Relaxed surfaces of RbCuO2 (Cmcm)

Miller indices refer to the conventional cell with roughly a = 4.7 Å, b = 12.2 Å, c = 5.4 Å. A slab's termination, or an adsorbate's site, needn't be the most stable one. Unless it was free, the lattice is the bulk crystal's, which may come from another functional.

A (110) slab (6 Cu, 12 O and 6 Rb atoms), relaxed in r2SCAN:
24
Lattice="5.4069 0 0 0 6.4126 0 0 0 27.6286" pbc="T T F"
Rb 1.352 3.195 8.032
O 2.715 5.297 9.057
O 5.395 5.297 9.057
Cu 1.352 0.051 9.316
Cu 4.055 0.081 9.316
O 0.015 1.252 9.609
O 2.688 1.252 9.609
Rb 4.055 3.428 10.765
Rb 1.352 1.208 12.381
O 2.723 3.433 13.429
O 5.388 3.433 13.429
Cu 1.352 4.567 13.8
Cu 4.055 4.606 13.828
O 0.019 5.74 14.2
O 2.684 5.74 14.2
Rb 4.055 1.553 15.248
Rb 1.352 5.745 16.864
O 2.719 1.509 18.02
O 5.392 1.509 18.02
Cu 1.352 2.679 18.313
Cu 4.055 2.709 18.312
O 0.012 3.876 18.571
O 2.692 3.876 18.571
Rb 4.055 5.978 19.597

A (111) slab (6 Cu, 12 O and 6 Rb atoms), relaxed in r2SCAN:
24
Lattice="6.4126 0 0 -1.8261 7.0228 0 0 0 25.5707" pbc="T T F"
O 0.93 6.795 8.267
Cu 0.175 5.374 8.776
Rb 3.12 2.369 8.964
O -1.063 4.091 9.118
Rb 3.389 6.238 9.441
O 1.253 4.411 9.816
Cu 0.025 3.142 10.242
O 5.31 1.809 10.719
O 1.175 2.344 11.383
Cu 0.037 1.039 11.925
O 3.462 6.756 12.409
Rb 1.194 5.113 12.649
Rb 3.393 1.91 12.922
O 1.125 0.267 13.162
Cu 4.549 5.983 13.646
O 3.412 4.679 14.188
O -0.724 5.214 14.852
Cu 4.562 3.881 15.329
O 3.334 2.612 15.755
Rb 1.198 0.785 16.13
O -0.763 2.932 16.452
Rb 1.466 4.654 16.607
Cu 4.411 1.649 16.795
O 3.657 0.228 17.303

A (221) slab (10 Cu, 20 O and 10 Rb atoms), relaxed in r2SCAN:
40
Lattice="6.4126 0 0 -1.8261 11.7057 0 0 0 25.6999" pbc="T T F"
Rb 3.236 3.283 7.99
O 0.975 7.78 8.363
O 5.355 4.982 8.506
Cu 0.213 6.28 8.478
O 1.318 5.031 9.111
Cu 0.053 3.726 9.252
Rb 3.407 6.952 9.443
O 5.277 2.388 9.465
Rb 1.208 10.012 9.933
O 1.232 2.579 9.995
Cu 0.026 1.233 10.26
O 3.412 11.608 10.509
O 1.154 0.121 11.14
Cu 4.563 10.454 11.302
O 3.439 9.033 11.446
Rb 3.394 1.78 11.594
Rb 1.213 4.918 12.117
O -0.67 9.373 12.166
Cu 4.611 7.962 12.34
O 3.447 6.568 12.442
O -0.687 6.853 13.258
Cu 4.562 5.46 13.36
O 3.43 4.049 13.534
Rb 1.547 8.504 13.582
Rb -0.634 11.642 14.105
O -0.679 4.388 14.254
Cu 4.61 2.967 14.398
O 3.432 1.595 14.559
O 5.761 1.814 15.191
Cu 4.56 0.483 15.44
O 1.529 10.842 15.705
Rb 1.552 3.409 15.767
O 3.896 11.034 16.235
Rb -0.647 6.469 16.257
Cu 2.708 9.696 16.448
O 1.442 8.39 16.589
Cu 2.547 7.142 17.222
O 3.818 8.44 17.194
O 1.785 5.642 17.337
Rb -0.475 10.139 17.71
